Relaxed structures from a DFT study of these cases:
- a 2-atom Ag cluster on monolayer h-BN
- a single Ag adatom on monolayer h-BN
- a 3-atom Ag cluster on monolayer h-BN
- a 4-atom Ag cluster on monolayer h-BN
- a 5-atom Ag cluster on monolayer h-BN
- a 6-atom Ag cluster on monolayer h-BN

They can include metastable forms and reference structures, such as a clean host or a free molecule. Learned potentials proposed many of the starting structures, and made any amorphous part.

A slab (AgB25N25, net moment 1 μB), relaxed in r2SCAN+rVV10:
51
Lattice="12.4975 0 0 6.2488 10.8232 0 0 0 18.5" pbc="T T F"
B 0 -0.001 2.002
B 2.5 0 2.006
B 4.999 0 2.008
B 7.498 0 2.006
B 9.998 -0.001 2.002
N 1.25 0.721 2.001
N 3.749 0.722 2.007
N 6.248 0.722 2.007
N 8.748 0.72 2.001
N 11.248 0.721 1.995
B 1.252 2.163 1.996
B 3.749 2.164 2.006
B 6.25 2.165 2.006
B 8.747 2.162 1.996
B 11.248 2.162 1.986
N 2.499 2.886 2
N 4.999 2.885 2.007
N 7.499 2.886 2
N 9.998 2.885 1.981
N 12.498 2.885 1.981
B 2.502 4.329 2
B 5 4.328 2.006
B 7.497 4.329 2
B 9.993 4.327 1.987
B 12.503 4.328 1.987
N 3.751 5.05 2.004
N 6.249 5.05 2.005
N 8.748 5.051 1.99
N 11.248 5.053 1.979
N 13.748 5.051 1.99
B 3.75 6.493 2.006
B 6.248 6.493 2.006
B 8.747 6.495 1.998
B 11.248 6.502 1.99
B 13.749 6.495 1.998
N 4.999 7.215 2.007
N 7.498 7.216 2.004
N 9.997 7.216 1.996
N 12.499 7.216 1.996
N 14.998 7.216 2.004
B 4.999 8.658 2.007
B 7.498 8.659 2.006
B 9.998 8.66 2.004
B 12.498 8.661 2.004
B 14.997 8.659 2.006
N 6.248 9.38 2.006
N 8.748 9.38 2.006
N 11.247 9.38 2.005
N 13.747 9.381 2.006
N 16.247 9.38 2.006
Ag 11.283 4.476 4.666

A slab (AgB25N25, net moment 1 μB), relaxed in r2SCAN+rVV10:
51
Lattice="12.4975 0 0 6.2488 10.8232 0 0 0 18.5" pbc="T T F"
B 7.498 -0.001 2.007
B 9.997 0.001 2.006
N 1.25 0.72 1.978
N 3.75 0.721 1.98
N 6.248 0.722 2
N 8.747 0.721 2.007
N 11.248 0.721 1.999
B 3.755 2.164 1.984
B 6.25 2.164 2
B 8.747 2.164 2.007
B 11.245 2.164 1.999
B 13.743 2.164 1.985
N 2.5 2.887 1.977
N 5 2.887 1.99
N 7.498 2.887 2.005
N 9.997 2.886 2.004
N 12.496 2.886 1.989
B 4.999 4.331 1.999
B 7.498 4.33 2.007
B 9.998 4.329 2.006
B 12.497 4.329 1.998
B 14.998 4.334 1.991
N 3.749 5.052 1.998
N 6.248 5.052 2.005
N 8.749 5.05 2.008
N 11.248 5.05 2.004
N 13.747 5.051 1.998
B 3.749 6.496 2.005
B 6.249 6.495 2.007
B 8.748 6.493 2.007
B 11.249 6.494 2.007
B 13.748 6.494 2.006
N 4.999 7.217 2.007
N 7.499 7.215 2.006
N 9.999 7.214 2.006
N 12.498 7.215 2.007
N 14.997 7.216 2.007
B 4.999 8.659 2.006
B 7.498 8.658 2.001
B 9.999 8.657 2.001
B 12.498 8.658 2.007
B 14.997 8.659 2.009
N 6.249 9.38 2
N 8.749 9.379 1.993
N 11.248 9.379 2.001
N 13.747 9.38 2.008
N 16.247 9.381 2.007
B 8.749 10.82 1.984
B 11.25 10.821 1.995
B 18.744 10.822 1.994
Ag 2.36 1.975 4.687

A slab (AgB25N25, net moment 1 μB), relaxed in r2SCAN+rVV10:
51
Lattice="12.4975 0 0 6.2488 10.8232 0 0 0 18.5" pbc="T T F"
B 0 0.001 2.006
B 2.5 0 2.006
B 4.999 -0.001 2.005
B 7.499 -0.001 2.005
B 9.998 0 2.006
N 1.25 0.721 2.006
N 3.75 0.722 2.004
N 6.249 0.721 2.003
N 8.749 0.722 2.004
N 11.248 0.722 2.007
B 1.249 2.164 2.007
B 3.748 2.164 2.001
B 6.249 2.163 1.996
B 8.75 2.163 2
B 11.248 2.165 2.007
N 2.499 2.886 2.003
N 4.999 2.885 1.992
N 7.499 2.885 1.99
N 9.998 2.886 2.002
N 12.498 2.886 2.007
B 2.498 4.329 2.001
B 4.992 4.325 1.989
B 7.504 4.325 1.988
B 10 4.328 1.999
B 12.498 4.329 2.006
N 3.748 5.051 1.991
N 6.248 5.05 1.984
N 8.749 5.05 1.987
N 11.248 5.05 2.002
N 13.747 5.051 2.004
B 6.248 6.501 1.989
B 8.749 6.494 1.992
B 11.248 6.494 2.003
B 13.747 6.494 2.005
B 16.246 6.495 1.995
N 4.999 7.217 1.988
N 7.499 7.217 1.985
N 9.997 7.215 1.999
N 12.497 7.214 2.006
N 14.997 7.215 2.001
B 7.499 8.661 1.998
B 9.998 8.659 2.003
B 12.498 8.658 2.007
B 14.997 8.659 2.005
B 17.496 8.661 1.999
N 6.249 9.381 2.001
N 8.749 9.38 2.002
N 11.248 9.38 2.006
N 13.747 9.38 2.006
N 16.247 9.381 2.003
Ag 6.361 5.232 4.682

A slab (AgB25N25, net moment 1 μB), relaxed in r2SCAN+rVV10:
51
Lattice="12.4975 0 0 6.2488 10.8232 0 0 0 18.5" pbc="T T F"
B 0 0 2.002
B 2.5 0 2.006
B 4.999 0 2.008
B 7.498 0 2.006
B 9.998 0 2.002
N 1.25 0.721 2.001
N 3.749 0.722 2.007
N 6.249 0.722 2.007
N 8.748 0.721 2.001
N 11.248 0.721 1.995
B 1.251 2.163 1.996
B 3.749 2.164 2.007
B 6.249 2.164 2.007
B 8.747 2.163 1.996
B 11.248 2.163 1.988
N 2.5 2.886 2.001
N 4.999 2.886 2.007
N 7.499 2.886 2.001
N 9.998 2.885 1.982
N 12.498 2.885 1.982
B 2.501 4.329 1.999
B 4.999 4.329 2.007
B 7.497 4.329 2
B 9.993 4.327 1.985
B 12.503 4.327 1.986
N 3.75 5.05 2.005
N 6.249 5.051 2.005
N 8.747 5.051 1.989
N 11.248 5.052 1.981
N 13.749 5.051 1.989
B 3.749 6.494 2.006
B 6.249 6.494 2.006
B 8.747 6.495 1.997
B 11.248 6.5 1.99
B 13.749 6.495 1.997
N 4.999 7.215 2.007
N 7.498 7.215 2.004
N 9.998 7.216 1.994
N 12.498 7.216 1.995
N 14.997 7.215 2.004
B 4.999 8.658 2.007
B 7.498 8.659 2.006
B 9.998 8.66 2.003
B 12.498 8.66 2.004
B 14.997 8.659 2.006
N 6.249 9.38 2.005
N 8.748 9.38 2.005
N 11.248 9.38 2.005
N 13.747 9.38 2.006
N 16.247 9.38 2.005
Ag 11.287 4.685 4.73

A slab (AgB25N25, net moment 1 μB), relaxed in PBEsol:
51
Lattice="12.5185 0 0 6.2592 10.8413 0 0 0 18.5311" pbc="T T F"
B 0 0 2.007
B 2.502 0 2.007
B 5.007 0.001 2.007
B 7.511 0 2.007
B 10.015 0 2.007
N 1.251 0.724 2.007
N 3.754 0.722 2.006
N 6.259 0.723 2.005
N 8.763 0.722 2.006
N 11.267 0.722 2.008
B 1.251 2.169 2.008
B 3.754 2.167 2.003
B 6.259 2.168 2.001
B 8.765 2.167 2.003
B 11.267 2.167 2.007
N 2.504 2.891 2.004
N 5.006 2.89 1.997
N 7.512 2.89 1.997
N 10.015 2.891 2.003
N 12.518 2.891 2.007
B 5.002 4.333 2
B 7.518 4.333 2.002
B 10.017 4.336 2.001
B 12.519 4.336 2.007
B 15.02 4.336 2.003
N 3.754 5.058 1.996
N 6.259 5.058 1.997
N 8.765 5.06 1.994
N 11.267 5.059 2.004
N 13.77 5.059 2.005
B 6.259 6.512 2.005
B 8.765 6.506 1.997
B 11.268 6.505 2.005
B 13.77 6.505 2.006
B 16.273 6.505 2
N 5.006 7.228 1.996
N 7.513 7.229 1.994
N 10.016 7.228 2.002
N 12.519 7.229 2.007
N 15.022 7.228 2.004
B 5.007 8.674 2.002
B 7.511 8.675 2.001
B 10.015 8.673 2.005
B 12.518 8.674 2.008
B 15.022 8.673 2.006
N 6.259 9.396 2.003
N 8.763 9.396 2.004
N 11.266 9.397 2.007
N 13.771 9.396 2.008
N 16.274 9.396 2.005
Ag 6.366 5.239 4.705

A slab (AgB25N25, net moment 1 μB), relaxed in rev-vdW-DF2:
51
Lattice="12.5465 0 0 6.2732 10.8656 0 0 0 18.5725" pbc="T T F"
B 0 0 2.014
B 2.509 0 2.012
B 5.018 0 2.011
B 7.528 0 2.012
B 10.038 0 2.013
N 1.255 0.725 2.014
N 3.764 0.724 2.01
N 6.273 0.724 2.009
N 8.783 0.724 2.011
N 11.292 0.724 2.014
B 1.254 2.173 2.014
B 3.764 2.172 2.007
B 6.273 2.172 2.004
B 8.783 2.172 2.007
B 11.292 2.173 2.014
N 2.51 2.897 2.01
N 5.019 2.897 2
N 7.528 2.897 1.999
N 10.037 2.897 2.01
N 12.546 2.897 2.014
B 2.508 4.346 2.007
B 5.015 4.344 1.999
B 7.532 4.344 1.999
B 10.038 4.346 2.006
B 12.547 4.346 2.012
N 3.764 5.07 1.999
N 6.273 5.071 2.001
N 8.783 5.071 1.997
N 11.292 5.07 2.009
N 13.801 5.071 2.01
B 3.763 6.519 2.003
B 6.273 6.524 2
B 8.783 6.52 2.002
B 11.292 6.519 2.01
B 13.801 6.519 2.01
N 5.018 7.244 1.998
N 7.528 7.244 1.997
N 10.037 7.243 2.007
N 12.546 7.244 2.012
N 15.056 7.244 2.008
B 5.018 8.693 2.007
B 7.528 8.694 2.006
B 10.037 8.692 2.01
B 12.546 8.693 2.013
B 15.056 8.693 2.011
N 6.273 9.417 2.01
N 8.783 9.417 2.009
N 11.292 9.416 2.012
N 13.801 9.417 2.013
N 16.311 9.417 2.011
Ag 6.334 5.232 4.957

A slab (Ag2B25N25), relaxed in r2SCAN+rVV10:
52
Lattice="12.4975 0 0 6.2488 10.8232 0 0 0 18.5" pbc="T T F"
N 13.747 5.048 1.898
B 13.74 6.49 1.942
N 12.496 7.217 1.898
B 0.001 0.001 2.024
B 2.499 0 2.009
B 4.999 0 2
B 7.498 0.001 2.012
B 9.998 0.002 2.03
N 1.25 0.722 2.01
N 3.749 0.721 2.005
N 6.249 0.722 2.009
N 8.748 0.721 2.027
N 11.248 0.722 2.027
B 1.25 2.165 1.991
B 3.749 2.164 2
B 6.249 2.165 2.017
B 8.748 2.165 2.027
B 11.248 2.166 2.013
N 2.5 2.886 1.979
N 4.999 2.886 2.008
N 7.499 2.886 2.027
N 9.998 2.886 2.021
N 12.498 2.886 1.984
B 2.498 4.327 1.956
B 4.999 4.328 2.012
B 7.499 4.329 2.027
B 9.998 4.329 2.005
B 12.498 4.328 1.951
N 3.749 5.05 1.991
N 6.249 5.05 2.027
N 8.749 5.051 2.02
N 11.248 5.051 1.969
B 3.754 6.49 2.006
B 6.25 6.493 2.029
B 8.749 6.494 2.013
B 11.248 6.496 1.952
N 4.999 7.215 2.028
N 7.499 7.215 2.027
N 9.998 7.216 1.986
N 14.997 7.215 2.001
B 5 8.659 2.031
B 7.499 8.658 2.024
B 9.998 8.659 1.992
B 12.496 8.659 1.956
B 14.997 8.664 2.006
N 6.249 9.38 2.03
N 8.748 9.38 2.01
N 11.248 9.38 1.978
N 13.747 9.38 1.991
N 16.247 9.381 2.029
Ag 14.196 6.753 4.678
Ag 12.046 5.513 5.223

A slab (Ag2B25N25), relaxed in r2SCAN+rVV10:
52
Lattice="12.4975 0 0 6.2488 10.8232 0 0 0 18.5" pbc="T T F"
B 0 0 2.003
B 2.5 0 2.003
B 4.998 0.004 2.002
B 7.499 0.004 2
B 9.998 0.001 2
N 1.25 0.721 2.002
N 3.749 0.722 2.001
N 6.249 0.722 2.001
N 8.749 0.722 1.999
N 11.248 0.722 2.001
B 1.251 2.164 2
B 3.75 2.165 2.002
B 6.249 2.165 2.003
B 8.748 2.165 2.001
B 11.247 2.164 2
N 2.5 2.886 1.998
N 4.999 2.886 2.001
N 7.498 2.886 2.001
N 9.998 2.886 1.997
N 12.498 2.886 1.997
B 2.502 4.327 1.997
B 5 4.329 2.001
B 7.497 4.329 2.002
B 9.995 4.327 1.997
B 12.497 4.327 1.996
N 11.247 5.049 1.991
N 13.748 5.049 1.99
N 3.75 5.05 1.996
N 6.249 5.051 1.999
N 8.748 5.05 1.997
B 3.753 6.493 1.996
B 6.249 6.493 2
B 8.745 6.492 1.999
B 11.236 6.487 2.01
B 13.759 6.487 2.008
N 5 7.215 1.996
N 7.498 7.215 1.998
N 9.996 7.215 1.994
N 12.498 7.216 2.037
N 14.999 7.215 1.99
B 4.999 8.659 1.999
B 7.498 8.658 2.002
B 9.996 8.66 2.001
B 12.498 8.672 2.011
B 14.999 8.66 1.997
N 6.248 9.38 2.001
N 8.748 9.38 2
N 11.246 9.382 1.996
N 13.748 9.382 1.994
N 16.247 9.38 1.997
Ag 12.526 7.199 4.46
Ag 12.58 7.158 6.983

A slab (Ag2B25N25), relaxed in r2SCAN+rVV10:
52
Lattice="12.4975 0 0 6.2488 10.8232 0 0 0 18.5" pbc="T T F"
B 0 0 1.999
B 2.499 0 2.001
B 4.999 0 2
B 7.498 0.003 1.998
B 9.999 0.003 1.998
N 1.25 0.722 2
N 3.75 0.722 2
N 6.248 0.722 1.998
N 8.748 0.722 1.999
N 11.248 0.722 1.997
B 1.249 2.164 2
B 3.75 2.164 2
B 6.25 2.165 2.001
B 8.748 2.165 2.003
B 11.247 2.165 2
N 2.5 2.886 1.998
N 5 2.886 1.998
N 7.499 2.887 2.002
N 9.998 2.886 2.002
N 12.497 2.885 1.998
B 2.5 4.327 1.999
B 5.002 4.327 1.998
B 7.499 4.329 2.002
B 9.997 4.329 2.002
B 12.494 4.327 1.999
N 3.75 5.049 1.993
N 13.746 5.049 1.994
N 6.249 5.051 1.999
N 8.748 5.051 2.002
N 11.247 5.051 1.999
B 3.761 6.487 2.012
B 6.252 6.493 1.998
B 8.748 6.494 2
B 11.244 6.493 1.999
B 13.735 6.487 2.013
N 5.001 7.215 1.993
N 7.499 7.216 1.997
N 9.998 7.216 1.998
N 12.496 7.215 1.994
N 14.997 7.215 2.042
B 5.001 8.66 1.997
B 7.499 8.659 1.999
B 9.997 8.659 2
B 12.495 8.66 1.998
B 14.997 8.672 2.009
N 6.249 9.38 1.996
N 8.748 9.38 1.999
N 11.248 9.38 1.997
N 13.746 9.382 1.991
N 16.248 9.382 1.991
Ag 15.004 7.276 4.467
Ag 15.013 7.388 6.988

A slab (Ag2B25N25), relaxed in r2SCAN+rVV10:
52
Lattice="12.4975 0 0 6.2488 10.8232 0 0 0 18.5" pbc="T T F"
B 2.5 0.013 2.01
B 5.002 0.001 1.997
B 7.499 0 2
B 9.998 0 2
B 12.495 0.002 1.997
N 1.249 0.723 1.993
N 3.751 0.723 1.993
N 6.249 0.722 1.997
N 8.748 0.722 2
N 11.248 0.722 1.997
B 3.75 2.168 1.999
B 6.249 2.165 2
B 8.748 2.165 2.002
B 11.248 2.165 2
B 13.746 2.168 1.998
N 2.499 2.887 1.999
N 4.999 2.887 1.998
N 7.498 2.886 2
N 9.998 2.886 2
N 12.497 2.887 1.998
B 2.5 4.33 2.002
B 4.999 4.33 2.001
B 7.498 4.329 2
B 9.998 4.329 2
B 12.498 4.329 2
N 3.749 5.051 2.001
N 6.248 5.05 1.998
N 8.748 5.051 1.998
N 11.248 5.05 1.998
N 13.748 5.051 2.001
B 3.749 6.494 2.002
B 6.246 6.492 1.999
B 8.748 6.491 1.998
B 11.251 6.491 1.998
B 13.748 6.494 2.002
N 4.998 7.215 1.999
N 7.498 7.214 1.994
N 9.999 7.213 1.993
N 12.498 7.215 1.998
N 14.997 7.215 2.001
B 7.487 8.652 2.011
B 10.01 8.652 2.01
B 12.501 8.658 1.998
B 14.997 8.658 2.001
B 17.493 8.658 1.999
N 6.247 9.38 1.994
N 8.748 9.38 2.038
N 11.25 9.38 1.993
N 13.748 9.38 1.998
N 16.246 9.38 1.998
Ag 8.754 9.39 4.473
Ag 8.765 9.406 6.996

A slab (Ag2B25N25), relaxed in PBEsol:
52
Lattice="12.5185 0 0 6.2592 10.8413 0 0 0 18.5311" pbc="T T F"
B 0 0.001 2.001
B 2.504 0 2
B 5.007 0.001 1.998
B 7.51 0.004 2.001
B 10.015 0.004 2.003
N 1.252 0.723 1.999
N 3.756 0.723 1.998
N 6.259 0.723 1.997
N 8.763 0.724 2.001
N 11.267 0.723 1.999
B 1.252 2.168 1.999
B 3.756 2.168 1.998
B 6.26 2.169 1.998
B 8.763 2.169 2.002
B 11.266 2.169 2
N 2.504 2.891 1.997
N 5.008 2.89 1.996
N 7.511 2.891 2
N 10.015 2.891 2.001
N 12.518 2.891 1.997
B 2.504 4.333 2.002
B 5.01 4.334 2.001
B 7.512 4.336 2.002
B 10.014 4.336 2.002
B 12.516 4.334 1.998
N 3.757 5.056 2.002
N 6.26 5.059 2.001
N 8.763 5.059 2.001
N 11.266 5.059 1.998
N 13.769 5.056 1.997
B 3.769 6.497 2.035
B 6.263 6.504 2.003
B 8.763 6.504 2.001
B 11.263 6.504 1.998
B 13.757 6.497 2.03
N 5.011 7.228 2.006
N 7.512 7.228 1.999
N 10.014 7.227 1.997
N 12.515 7.228 1.997
B 5.01 8.675 2.007
B 7.512 8.673 2.001
B 10.014 8.673 1.999
B 12.516 8.675 2.001
B 15.022 8.688 2.035
N 6.26 9.396 2
N 8.763 9.396 2
N 11.266 9.396 1.997
N 13.769 9.398 2.002
N 16.276 9.398 2.006
N 15.022 7.228 2.067
Ag 15.001 7.216 4.421
Ag 14.924 7.173 6.933

A slab (Ag2B25N25), relaxed in rev-vdW-DF2:
52
Lattice="12.5465 0 0 6.2732 10.8656 0 0 0 18.5725" pbc="T T F"
B 0 0.001 2.008
B 2.509 0 2.007
B 5.018 0.001 2.003
B 7.527 0.003 2.004
B 10.038 0.003 2.008
N 1.255 0.724 2.006
N 3.764 0.725 2.004
N 6.273 0.725 2.002
N 8.782 0.724 2.007
N 11.292 0.725 2.007
B 1.254 2.173 2.005
B 3.764 2.173 2.003
B 6.274 2.173 2.006
B 8.783 2.174 2.011
B 11.292 2.173 2.008
N 2.509 2.898 2.001
N 5.019 2.897 2.002
N 7.528 2.897 2.009
N 10.037 2.897 2.01
N 12.546 2.897 2.004
B 2.509 4.344 2.003
B 5.021 4.344 2.004
B 7.529 4.345 2.011
B 10.037 4.346 2.01
B 12.544 4.344 2.003
N 3.765 5.069 2.001
N 6.274 5.07 2.007
N 8.783 5.07 2.01
N 11.291 5.071 2.005
N 13.8 5.069 1.999
B 3.776 6.513 2.025
B 6.276 6.518 2.008
B 8.783 6.519 2.008
B 11.289 6.519 2.004
B 13.79 6.513 2.021
N 5.021 7.244 2.006
N 7.529 7.244 2.007
N 10.036 7.244 2.004
N 12.545 7.244 2
B 5.02 8.694 2.01
B 7.528 8.692 2.009
B 10.037 8.693 2.005
B 12.544 8.693 2.003
B 15.056 8.706 2.026
N 6.273 9.417 2.008
N 8.782 9.416 2.007
N 11.292 9.417 2.001
N 13.8 9.418 2.001
N 16.311 9.418 2.006
N 15.056 7.244 2.062
Ag 15.007 7.215 4.538
Ag 14.855 7.127 7.086

A slab (Ag2B25N25), relaxed in PBEsol:
52
Lattice="12.5185 0 0 6.2592 10.8413 0 0 0 18.5311" pbc="T T F"
B 2.504 0.015 2.048
B 5.009 0.001 2.011
B 7.512 0 1.995
B 10.015 0 1.995
B 12.517 0.001 2.011
N 1.25 0.726 2.012
N 3.757 0.726 2.012
N 6.259 0.722 1.996
N 8.763 0.722 1.992
N 11.267 0.723 1.996
B 3.756 2.173 2.002
B 6.26 2.168 1.995
B 8.763 2.168 1.993
B 11.266 2.169 1.995
B 13.77 2.172 2.002
N 2.504 2.892 1.998
N 5.009 2.891 1.993
N 7.511 2.891 1.992
N 10.015 2.891 1.992
N 12.518 2.892 1.993
B 2.504 4.338 1.995
B 5.007 4.336 1.993
B 7.511 4.336 1.995
B 10.015 4.336 1.995
B 12.518 4.337 1.993
N 3.756 5.059 1.993
N 6.259 5.058 1.993
N 8.763 5.059 1.997
N 11.267 5.059 1.993
N 13.77 5.059 1.993
B 3.754 6.504 1.995
B 6.256 6.502 2.002
B 8.763 6.502 2.011
B 11.27 6.503 2.002
B 13.771 6.504 1.995
N 5.006 7.227 1.998
N 7.509 7.225 2.012
N 10.016 7.225 2.012
N 12.52 7.227 1.998
N 15.022 7.228 1.993
B 7.498 8.665 2.048
B 10.028 8.665 2.048
B 12.522 8.672 2.002
B 15.022 8.673 1.993
B 17.522 8.671 2.002
N 6.256 9.396 2.012
N 11.27 9.396 2.012
N 13.771 9.396 1.993
N 16.273 9.396 1.993
N 8.763 9.396 2.085
Ag 8.767 9.402 4.445
Ag 8.773 9.412 6.957

A slab (Ag2B25N25), relaxed in rev-vdW-DF2:
52
Lattice="12.5465 0 0 6.2732 10.8656 0 0 0 18.5725" pbc="T T F"
B 2.509 0.013 2.025
B 5.021 0.001 2.004
B 7.529 0 2.006
B 10.037 0 2.007
B 12.544 0.001 2.004
N 1.254 0.726 2.002
N 3.765 0.726 2.001
N 6.273 0.724 2.004
N 8.783 0.724 2.007
N 11.292 0.724 2.004
B 3.765 2.176 2.005
B 6.274 2.174 2.007
B 8.783 2.173 2.008
B 11.292 2.174 2.006
B 13.801 2.176 2.005
N 2.509 2.898 2.005
N 5.019 2.898 2.005
N 7.528 2.898 2.006
N 10.037 2.897 2.006
N 12.547 2.898 2.004
B 2.509 4.347 2.009
B 5.018 4.346 2.007
B 7.528 4.346 2.007
B 10.038 4.346 2.006
B 12.547 4.346 2.007
N 3.764 5.071 2.008
N 6.273 5.07 2.005
N 8.783 5.07 2.004
N 11.292 5.07 2.004
N 13.801 5.071 2.008
B 3.763 6.519 2.009
B 6.271 6.517 2.006
B 8.783 6.517 2.005
B 11.294 6.517 2.005
B 13.802 6.519 2.009
N 5.018 7.243 2.006
N 7.527 7.242 2.002
N 10.038 7.242 2.002
N 12.547 7.243 2.005
N 15.056 7.244 2.008
B 7.516 8.686 2.026
B 10.049 8.686 2.025
B 12.55 8.691 2.005
B 15.056 8.692 2.007
B 17.562 8.691 2.005
N 6.271 9.417 2.002
N 11.294 9.417 2.002
N 13.802 9.417 2.005
N 16.31 9.417 2.005
N 8.783 9.417 2.063
Ag 8.788 9.426 4.51
Ag 8.798 9.441 7.054

A slab (Ag3B25N25, net moment 1 μB), relaxed in r2SCAN+rVV10:
53
Lattice="12.4975 0 0 6.2488 10.8232 0 0 0 18.5" pbc="T T F"
N 11.25 9.383 1.942
B 0 0.002 1.998
B 2.499 0.003 1.975
B 5 0.005 1.969
B 7.498 0.001 1.991
B 9.998 0 2.004
N 1.25 0.722 1.989
N 3.749 0.721 1.97
N 6.25 0.723 1.981
N 8.748 0.722 2.001
N 11.248 0.722 2.003
B 1.252 2.164 2.002
B 3.75 2.164 1.996
B 6.247 2.164 2
B 8.747 2.164 2.008
B 11.249 2.164 2.008
N 2.501 2.886 2.002
N 4.998 2.887 2.002
N 7.498 2.886 2.007
N 9.998 2.885 2.01
N 12.499 2.886 2.006
B 2.5 4.328 2.01
B 4.998 4.329 2.012
B 7.494 4.326 2.013
B 9.998 4.325 2.014
B 12.501 4.326 2.009
N 8.747 5.048 2.013
N 11.248 5.049 2.008
N 3.749 5.051 2.011
N 6.248 5.051 2.014
N 13.748 5.051 2.008
B 3.749 6.493 2.008
B 6.245 6.493 2.01
B 8.736 6.485 2.026
B 11.261 6.486 2.019
B 13.75 6.492 2.002
N 4.999 7.215 2.006
N 7.498 7.216 2.005
N 12.499 7.217 1.992
N 14.997 7.215 2
B 4.998 8.658 2.004
B 7.496 8.661 1.989
B 9.999 8.677 1.99
B 12.5 8.662 1.976
B 14.998 8.658 1.998
N 6.248 9.381 1.994
N 8.746 9.381 1.959
N 13.748 9.38 1.984
N 16.247 9.38 2.002
N 9.999 7.216 2.059
Ag 10.009 7.375 4.437
Ag 10.323 9.758 5.612
Ag 9.981 7.416 7.001

A slab (Ag3B25N25, net moment 1 μB), relaxed in r2SCAN+rVV10:
53
Lattice="12.4975 0 0 6.2488 10.8232 0 0 0 18.5" pbc="T T F"
B 2.5 0.003 1.941
N 10 7.215 1.944
B 7.498 8.675 1.949
B 10.001 8.66 1.933
N 6.246 9.382 1.925
N 8.75 9.382 1.889
B 4.999 0 1.982
B 7.499 0 2.009
B 9.999 0.001 1.997
B 12.497 0.004 1.955
N 1.25 0.722 1.956
N 3.749 0.721 1.978
N 6.249 0.722 2.01
N 8.749 0.722 2.013
N 11.248 0.722 1.984
B 1.25 2.165 1.995
B 3.748 2.163 2.012
B 6.248 2.163 2.029
B 8.749 2.164 2.024
B 11.249 2.164 2.005
N 2.499 2.886 2.016
N 4.998 2.886 2.033
N 7.499 2.886 2.036
N 9.999 2.886 2.018
N 12.498 2.886 2.007
B 2.498 4.328 2.03
B 4.995 4.327 2.044
B 7.499 4.327 2.039
B 10.002 4.327 2.016
B 12.498 4.328 2.015
N 8.749 5.05 2.024
N 3.749 5.051 2.04
N 6.248 5.05 2.05
N 11.248 5.05 2.006
N 13.747 5.051 2.022
B 6.238 6.489 2.04
B 8.761 6.488 2.004
B 11.252 6.493 1.982
B 13.747 6.494 2.015
B 16.243 6.493 2.029
N 4.998 7.216 2.018
N 12.498 7.215 1.991
N 14.997 7.215 2.018
B 12.498 8.658 1.985
B 14.996 8.659 2.007
B 17.494 8.661 1.981
N 11.248 9.38 1.955
N 13.747 9.38 2.002
N 16.247 9.38 1.993
N 7.499 7.217 2.054
Ag 7.796 7.816 4.459
Ag 7.403 10.123 5.627
Ag 9.874 8.831 5.675

A slab (Ag3B25N25, net moment 1 μB), relaxed in r2SCAN+rVV10:
53
Lattice="12.4975 0 0 6.2488 10.8232 0 0 0 18.5" pbc="T T F"
N 9.999 7.213 1.944
B 2.499 0.015 2.034
B 5.002 0.001 2.014
B 7.5 0 2.008
B 9.997 0 2.003
B 12.494 0.001 2.004
N 1.249 0.723 2.017
N 3.75 0.723 2.026
N 6.249 0.722 2.014
N 8.748 0.722 2.009
N 11.247 0.722 2.005
B 3.75 2.169 2.021
B 6.249 2.166 2.017
B 8.748 2.165 2.013
B 11.247 2.166 2.01
B 13.746 2.169 2.016
N 2.5 2.887 2.018
N 4.999 2.887 2.016
N 7.498 2.886 2.013
N 9.998 2.886 2.009
N 12.497 2.887 2.009
B 2.499 4.331 2.008
B 4.999 4.33 2.006
B 7.498 4.329 2.003
B 9.999 4.329 1.997
B 12.498 4.33 1.999
N 3.749 5.051 2.001
N 6.249 5.05 1.996
N 8.748 5.051 1.99
N 11.248 5.05 1.982
N 13.748 5.051 1.997
B 3.749 6.494 1.994
B 6.245 6.491 1.983
B 8.749 6.49 1.969
B 11.251 6.491 1.97
B 13.748 6.494 1.992
N 4.998 7.215 1.983
N 7.497 7.213 1.958
N 12.498 7.215 1.98
N 14.997 7.215 1.991
B 10.012 8.65 1.999
B 7.483 8.651 1.998
B 12.502 8.656 1.99
B 14.997 8.658 1.993
B 17.492 8.657 1.986
N 6.245 9.381 1.978
N 11.25 9.38 1.993
N 13.748 9.38 1.996
N 16.245 9.38 1.989
N 8.749 9.38 2.058
Ag 8.613 8.947 4.42
Ag 9.423 7.124 6.109
Ag 7 8.446 6.388

A slab (Ag3B25N25, net moment 1 μB), relaxed in r2SCAN+rVV10:
53
Lattice="12.4975 0 0 6.2488 10.8232 0 0 0 18.5" pbc="T T F"
N 13.747 5.048 1.946
N 12.496 7.216 1.94
B 0 0.001 2.013
B 2.499 0 2.007
B 4.998 0 2
B 7.497 0.003 2.006
B 9.999 0.005 2.016
N 1.25 0.722 2.005
N 3.749 0.722 2.003
N 6.248 0.722 2.002
N 8.748 0.722 2.012
N 11.248 0.722 2.01
B 3.749 2.164 2.002
B 6.249 2.165 2.007
B 8.749 2.166 2.008
B 11.247 2.166 1.998
B 13.745 2.165 1.994
N 2.499 2.886 1.99
N 4.999 2.886 2.004
N 7.498 2.885 2.007
N 9.998 2.886 1.997
N 12.496 2.887 1.981
B 2.499 4.326 1.982
B 5.003 4.326 2.01
B 7.5 4.328 2.009
B 9.997 4.329 1.987
B 12.494 4.328 1.964
N 3.751 5.049 2.003
N 11.246 5.05 1.957
N 6.249 5.051 2.013
N 8.747 5.051 1.996
B 3.763 6.487 2.03
B 6.254 6.493 2.017
B 8.75 6.493 1.998
B 11.245 6.492 1.962
B 13.733 6.485 1.986
N 5.002 7.216 2.021
N 7.5 7.215 2.01
N 9.998 7.215 1.979
B 5.002 8.661 2.023
B 7.5 8.659 2.013
B 9.998 8.658 1.992
B 12.494 8.658 1.977
B 14.998 8.674 2.027
N 6.249 9.38 2.019
N 8.749 9.38 2.005
N 11.248 9.38 1.986
N 13.747 9.381 1.998
N 16.248 9.382 2.02
N 14.997 7.215 2.066
Ag 14.812 7.105 4.453
Ag 12.643 5.967 5.552
Ag 14.73 7.048 7.011
